Relaxed point defects in CaHf2N2 (R-3m)

Each is one defect in a periodic cell, named by the atoms that it adds and removes. Nearby atoms may have rearranged, and its site needn't be the most stable one. Unless it was free, the lattice is the bulk crystal's, which may come from another functional.

One N vacancy (Ca12Hf24N23), relaxed in r2SCAN:
59
Lattice="4.9466 -8.5678 0 -3.2977 15.2316 8.1243 -16.4887 24.7514 16.2487" pbc="T T T"
N 3.288 -3.813 1.636
N 1.649 -0.948 1.635
N 0.004 1.902 1.635
Hf -1.657 2.855 5.417
Hf 1.645 2.865 5.408
Hf -3.303 5.705 5.417
Hf 0.002 5.713 5.403
Hf -4.949 8.566 5.418
Hf -1.643 8.56 5.408
N 1.649 4.75 6.498
N -1.655 4.757 6.486
N -3.3 7.617 6.491
N -0.009 7.621 6.498
N -4.947 10.469 6.491
Ca -1.655 6.666 8.126
Ca 1.644 6.661 8.114
Ca -3.269 9.537 8.103
Ca -4.948 12.369 8.126
N -1.653 8.564 9.773
N -6.59 11.422 9.777
N -3.303 11.422 9.773
N -8.242 14.285 9.777
N -4.937 14.285 9.758
Hf -1.664 10.463 10.826
Hf -6.585 13.334 10.832
Hf -3.294 13.332 10.826
Hf -4.942 16.185 10.826
Hf -4.946 10.542 10.905
Hf -8.184 16.149 10.905
Hf -9.896 15.232 13.535
Hf -6.603 15.234 13.529
Hf -11.544 18.085 13.535
Hf -8.249 18.085 13.538
Hf -13.183 20.948 13.545
Hf -9.895 20.936 13.529
N -9.896 17.134 14.6
N -6.593 17.14 14.628
N -11.548 19.994 14.622
N -8.239 19.992 14.628
N -13.192 22.841 14.622
N -9.89 22.849 14.609
Ca -13.188 19.04 16.244
Ca -9.897 19.04 16.24
Ca -14.838 21.898 16.244
Ca -8.246 21.867 16.232
Ca -13.192 24.748 16.24
Ca -9.919 24.764 16.232
Ca -11.544 27.606 16.249
Ca -11.533 21.901 16.252
N -9.893 20.947 17.893
N -11.538 23.798 17.893
N -13.189 26.656 17.878
Hf -14.833 25.707 18.939
Hf -11.532 25.694 18.945
Hf -13.194 28.573 18.945
Hf -13.19 22.841 18.953
Hf -16.494 28.564 18.953
Hf -14.902 31.379 19.036
N -18.138 35.223 22.726
